Relaxed structures: Hf4CP4

Films of Hf4CP4 with (100) faces were cut to different thicknesses. Each has the bulk's composition, and bare surfaces. Indices refer to the conventional cell of the ordered crystal (I4/mmm). The in-plane lattice was held at the bulk's, and all atoms relaxed.

The (100) surface of Hf4CP4 (I4/mmm), 4.5 Å film, relaxed in PBEsol (Quantum ESPRESSO):
18
Lattice="20.219 0 0 0 4.5545 0 0 0 15.2678" pbc="T T F"
P 5.057 0 6.223
P 15.162 0 6.223
Hf 10.109 0 6.565
P 8.532 2.277 6.56
P 11.687 2.277 6.56
Hf 0 0 6.713
C 0 2.277 6.708
Hf 6.044 2.277 6.776
Hf 14.175 2.277 6.776
Hf 4.066 0 8.492
Hf 16.153 0 8.492
C 10.109 0 8.56
Hf 10.109 2.277 8.555
P 1.577 0 8.708
P 18.642 0 8.708
Hf 0 2.277 8.703
P 5.053 2.277 9.045
P 15.166 2.277 9.045

The (100) surface of Hf4CP4 (I4/mmm), 6.8 Å film, relaxed in PBEsol (Quantum ESPRESSO):
27
Lattice="20.219 0 0 0 4.5545 0 0 0 17.5356" pbc="T T F"
P 4.966 0 6.25
P 15.253 0 6.25
Hf 6.065 2.277 6.466
P 8.558 2.277 6.542
P 11.661 2.277 6.542
Hf 14.154 2.277 6.466
C 0 2.277 6.612
Hf 0 0 6.719
Hf 10.109 0 6.689
P 1.608 0 8.768
Hf 4.243 0 8.768
C 10.109 0 8.768
Hf 15.976 0 8.768
P 18.611 0 8.768
Hf 0 2.277 8.768
P 5.309 2.277 8.768
Hf 10.109 2.277 8.768
P 14.91 2.277 8.768
Hf 0 0 10.817
Hf 10.109 0 10.847
C 0 2.277 10.924
P 8.558 2.277 10.994
P 11.661 2.277 10.994
Hf 6.065 2.277 11.069
Hf 14.154 2.277 11.069
P 4.966 0 11.285
P 15.253 0 11.285

The (100) surface of Hf4CP4 (I4/mmm), 9.1 Å film, relaxed in PBEsol (Quantum ESPRESSO):
36
Lattice="20.219 0 0 0 4.5545 0 0 0 19.8035" pbc="T T F"
P 5.003 0 6.085
P 15.216 0 6.085
Hf 6.072 2.277 6.479
Hf 14.147 2.277 6.479
P 8.552 2.277 6.573
P 11.667 2.277 6.573
Hf 10.109 0 6.685
C 0 2.277 6.683
Hf 0 0 6.769
Hf 4.179 0 8.505
Hf 16.04 0 8.505
C 10.109 0 8.724
P 1.602 0 8.791
P 18.617 0 8.791
Hf 0 2.277 8.817
P 5.318 2.277 8.795
Hf 10.109 2.277 8.771
P 14.901 2.277 8.795
Hf 0 0 11.032
P 4.792 0 11.009
Hf 10.109 0 10.987
P 15.427 0 11.009
P 8.507 2.277 11.012
P 11.712 2.277 11.012
C 0 2.277 11.08
Hf 5.93 2.277 11.299
Hf 14.289 2.277 11.299
Hf 10.109 2.277 13.034
C 10.109 0 13.121
Hf 0 2.277 13.119
P 1.557 0 13.23
P 18.662 0 13.23
Hf 4.037 0 13.324
Hf 16.182 0 13.324
P 5.107 2.277 13.718
P 15.112 2.277 13.718
